Relaxed structures: Pm-3m TmAu(110) on P63/mmc Ru(0001)

4 cells of TmAu(110) on 11 of Ru(0001), with [001] along [5-4-10]; the film is strained by +3.1% and −3.4% in the plane and +0.1% along its normal. The learned potential PET-MAD placed the film on the substrate, for up to three pairs of terminations. DFT then relaxed up to 6 Å on each side of the interface, with the rest of the substrate held and the rest of the film rigid, and the same atoms of each slab alone.

The interface (20 Au, 66 Ru and 20 Tm atoms), relaxed in r2SCAN+rVV10:
106
Lattice="-1.3496 7.0126 0 -9.4471 -2.3375 0 0 0 38.4" pbc="T T F"
Ru -9.446 -0.78 7.483
Ru -6.747 -0.78 7.483
Ru -4.048 -0.78 7.483
Ru -8.097 1.557 7.483
Ru -5.398 1.557 7.483
Ru -2.698 1.557 7.483
Ru -9.446 3.895 7.483
Ru -6.747 3.895 7.483
Ru -4.048 3.895 7.483
Ru -1.349 3.895 7.483
Ru -2.698 6.232 7.483
Ru -8.097 -1.558 9.536
Ru -9.447 0.78 9.536
Ru -6.748 0.779 9.536
Ru -4.049 0.78 9.536
Ru -1.349 0.779 9.536
Ru -8.097 3.117 9.536
Ru -5.398 3.117 9.536
Ru -2.699 3.117 9.536
Ru -6.748 5.455 9.536
Ru -4.049 5.455 9.536
Ru -1.349 5.455 9.536
Ru -9.448 -0.78 11.687
Ru -6.749 -0.78 11.687
Ru -4.049 -0.78 11.687
Ru -8.098 1.557 11.687
Ru -5.399 1.557 11.687
Ru -2.7 1.557 11.687
Ru -9.448 3.895 11.687
Ru -6.749 3.895 11.687
Ru -4.049 3.895 11.687
Ru -1.35 3.895 11.687
Ru -2.7 6.232 11.687
Ru -8.091 -1.562 13.848
Ru -9.45 0.781 13.845
Ru -6.756 0.763 13.829
Ru -4.05 0.785 13.828
Ru -1.338 0.778 13.833
Ru -8.1 3.115 13.838
Ru -5.396 3.123 13.832
Ru -2.705 3.123 13.825
Ru -6.761 5.45 13.827
Ru -4.038 5.449 13.829
Ru -1.345 5.46 13.845
Ru -4.039 -0.807 15.911
Ru -5.418 1.566 15.923
Ru -2.678 1.578 15.934
Ru -9.43 -0.777 15.985
Ru -6.732 -0.781 15.963
Ru -8.083 1.543 15.971
Ru -9.448 3.894 16.001
Ru -6.744 3.9 15.951
Ru -4.048 3.894 15.972
Ru -1.364 3.903 15.955
Ru -2.685 6.249 15.951
Ru -4.048 0.747 17.898
Ru -1.354 0.821 18.032
Ru -9.48 0.853 18.02
Ru -8.041 3.085 18.033
Ru -2.737 3.093 18.038
Ru -6.704 5.444 18.029
Ru -4.034 5.516 18.034
Ru -8.049 -1.573 18.08
Ru -6.729 0.747 18.087
Ru -5.407 3.066 18.058
Ru -1.408 5.438 18.082
Tm -8.962 -0.174 20.429
Tm -3.978 1.181 20.429
Tm -4.896 4.54 20.446
Au -1.462 -0.337 20.497
Au -6.769 2.212 20.481
Tm -9.394 3.505 20.451
Au -6.244 -1.12 20.55
Au -1.955 3.636 20.569
Au -3.774 -0.652 22.947
Tm -6.469 0.564 22.904
Au -9.222 1.638 22.93
Tm -1.762 1.669 22.904
Tm -7.15 4.038 22.93
Au -8.451 -1.741 23.018
Au -4.451 2.868 23.032
Tm -2.422 5.202 22.96
Au -6.139 -1.223 25.367
Tm -8.838 -0.054 25.367
Au -1.415 -0.054 25.367
Tm -4.114 1.115 25.367
Au -6.814 2.284 25.367
Tm -9.513 3.452 25.367
Au -2.09 3.452 25.367
Tm -4.789 4.621 25.367
Tm -6.479 0.533 27.914
Tm -1.755 1.702 27.914
Tm -7.153 4.04 27.914
Tm -2.43 5.208 27.914
Au -8.501 -1.8 28.17
Au -3.778 -0.632 28.17
Au -9.176 1.706 28.17
Au -4.453 2.875 28.17
Au -6.142 -1.213 30.288
Au -1.419 -0.044 30.288
Au -6.817 2.293 30.288
Au -2.094 3.462 30.288
Tm -8.842 -0.044 30.644
Tm -4.118 1.125 30.644
Tm -9.517 3.462 30.644
Tm -4.793 4.631 30.644

The strained slab of Pm-3m TmAu(110) alone (20 Au and 20 Tm atoms), relaxed in r2SCAN+rVV10:
40
Lattice="-1.3496 7.0126 0 -9.4471 -2.3375 0 0 0 24" pbc="T T F"
Tm -8.84 -0.068 7.041
Tm -4.113 1.102 7.042
Tm -9.511 3.44 7.043
Tm -4.791 4.607 7.041
Au -6.14 -1.234 7.301
Au -1.414 -0.07 7.301
Au -6.812 2.268 7.3
Au -2.092 3.441 7.301
Au -8.507 -1.815 9.479
Au -3.771 -0.654 9.473
Au -9.17 1.683 9.473
Au -4.458 2.859 9.479
Tm -6.472 0.517 9.581
Tm -1.757 1.686 9.58
Tm -7.156 4.024 9.58
Tm -2.424 5.192 9.581
Au -6.138 -1.238 11.988
Tm -8.838 -0.07 11.988
Au -1.415 -0.07 11.988
Tm -4.114 1.099 11.988
Au -6.813 2.268 11.988
Tm -9.512 3.437 11.988
Au -2.09 3.437 11.988
Tm -4.789 4.606 11.988
Tm -6.478 0.518 14.536
Tm -1.755 1.686 14.536
Tm -7.153 4.024 14.536
Tm -2.429 5.193 14.536
Au -8.501 -1.816 14.791
Au -3.777 -0.647 14.791
Au -9.176 1.69 14.791
Au -4.452 2.859 14.791
Au -6.142 -1.229 16.909
Au -1.418 -0.06 16.909
Au -6.817 2.278 16.909
Au -2.093 3.446 16.909
Tm -8.842 -0.06 17.265
Tm -4.118 1.109 17.265
Tm -9.516 3.447 17.265
Tm -4.793 4.615 17.265
